Relaxed structures from a DFT study of SO2 adsorbed on Si(111), with one H on each top Si atom

They can include metastable forms and reference structures, such as a clean host or a free molecule. Learned potentials proposed many of the starting structures, and made any amorphous part.

A slab (H18O2SSi54), relaxed in r2SCAN+rVV10 with the first 27 atoms held:
75
Lattice="11.531 0 0 -5.7655 9.9862 0 0 0 27" pbc="T T F"
H 1.922 1.11 5
H 5.766 1.11 5
H 9.609 1.11 5
H 0 4.438 5
H 3.844 4.438 5
H 7.687 4.438 5
H -1.922 7.767 5
H 1.922 7.767 5
H 5.766 7.767 5
Si 1.922 1.11 6.496
Si 5.766 1.11 6.496
Si 9.609 1.11 6.496
Si 0 4.438 6.496
Si 3.844 4.438 6.496
Si 7.687 4.438 6.496
Si -1.922 7.767 6.496
Si 1.922 7.767 6.496
Si 5.766 7.767 6.496
Si 0 0 7.28
Si 3.844 0 7.28
Si 7.687 0 7.28
Si -1.922 3.329 7.28
Si 1.922 3.329 7.28
Si 5.766 3.329 7.28
Si -3.844 6.657 7.28
Si 0 6.657 7.28
Si 3.844 6.657 7.28
Si 0 0 9.629
Si -1.921 3.328 9.629
Si 1.922 3.328 9.629
Si 5.767 3.328 9.63
Si -3.844 6.657 9.63
Si 0 6.66 9.627
Si 3.846 6.657 9.63
Si -1.921 9.985 9.629
Si 1.922 9.985 9.629
Si 0.001 2.218 10.416
Si 3.845 2.217 10.414
Si 7.689 2.217 10.416
Si -1.919 5.548 10.411
Si 1.921 5.549 10.41
Si 5.767 5.546 10.424
Si -3.843 8.876 10.417
Si 0.001 8.877 10.419
Si 3.844 8.876 10.416
Si 0.001 2.218 12.768
Si 3.846 2.21 12.765
Si 7.689 2.215 12.767
Si -1.916 5.549 12.76
Si 5.771 5.546 12.781
Si 1.915 5.553 12.759
Si -3.841 8.876 12.768
Si 0.001 8.879 12.772
Si 3.843 8.876 12.768
Si 1.922 1.108 13.532
Si 5.769 1.11 13.539
Si 9.612 1.108 13.533
Si 0.001 4.437 13.528
Si 3.835 4.434 13.507
Si 7.701 4.433 13.525
Si -1.92 7.765 13.531
Si 1.923 7.767 13.533
Si 5.766 7.77 13.532
H 1.926 1.109 15.027
H 5.767 1.115 15.033
H 9.611 1.109 15.027
H 0.002 4.442 15.023
H 3.794 4.427 15.005
H 7.734 4.426 15.019
H -1.923 7.759 15.026
H 1.927 7.759 15.028
H 5.764 7.782 15.028
S 5.491 5.045 16.983
O 5.802 3.658 17.204
O 4.443 5.656 17.754

A slab (H18O2SSi54), relaxed in r2SCAN+rVV10 with the first 27 atoms held:
75
Lattice="11.531 0 0 -5.7655 9.9862 0 0 0 27" pbc="T T F"
H 1.922 1.11 5
H 5.766 1.11 5
H 9.609 1.11 5
H 0 4.438 5
H 3.844 4.438 5
H 7.687 4.438 5
H -1.922 7.767 5
H 1.922 7.767 5
H 5.766 7.767 5
Si 1.922 1.11 6.496
Si 5.766 1.11 6.496
Si 9.609 1.11 6.496
Si 0 4.438 6.496
Si 3.844 4.438 6.496
Si 7.687 4.438 6.496
Si -1.922 7.767 6.496
Si 1.922 7.767 6.496
Si 5.766 7.767 6.496
Si 0 0 7.28
Si 3.844 0 7.28
Si 7.687 0 7.28
Si -1.922 3.329 7.28
Si 1.922 3.329 7.28
Si 5.766 3.329 7.28
Si -3.844 6.657 7.28
Si 0 6.657 7.28
Si 3.844 6.657 7.28
Si 0 0 9.629
Si 7.688 0 9.629
Si -1.922 3.328 9.629
Si 1.922 3.328 9.629
Si 5.767 3.328 9.63
Si -3.844 6.657 9.63
Si 0 6.66 9.626
Si 3.846 6.657 9.63
Si -1.922 9.985 9.629
Si 0.001 2.218 10.416
Si 3.845 2.218 10.415
Si 7.689 2.218 10.418
Si -1.919 5.548 10.411
Si 1.921 5.549 10.409
Si 5.767 5.546 10.421
Si -3.843 8.876 10.417
Si 0.001 8.877 10.418
Si 3.845 8.876 10.417
Si 0.001 2.218 12.768
Si 3.846 2.21 12.767
Si 7.689 2.215 12.77
Si -1.917 5.55 12.759
Si 5.771 5.547 12.776
Si 1.915 5.553 12.757
Si -3.842 8.876 12.769
Si 0.001 8.879 12.77
Si 3.844 8.877 12.768
Si 1.922 1.108 13.533
Si 5.769 1.109 13.54
Si 9.612 1.108 13.533
Si 0.001 4.437 13.527
Si 3.835 4.436 13.504
Si 7.7 4.435 13.525
Si -1.919 7.766 13.53
Si 1.923 7.767 13.531
Si 5.766 7.768 13.532
H 1.924 1.11 15.028
H 5.766 1.107 15.034
H 9.613 1.108 15.028
H 0.004 4.444 15.023
H 3.795 4.438 15.002
H 7.729 4.436 15.019
H -1.921 7.759 15.025
H 1.926 7.758 15.026
H 5.764 7.772 15.028
S 5.456 4.864 17.029
O 5.822 3.473 17.077
O 4.396 5.332 17.88
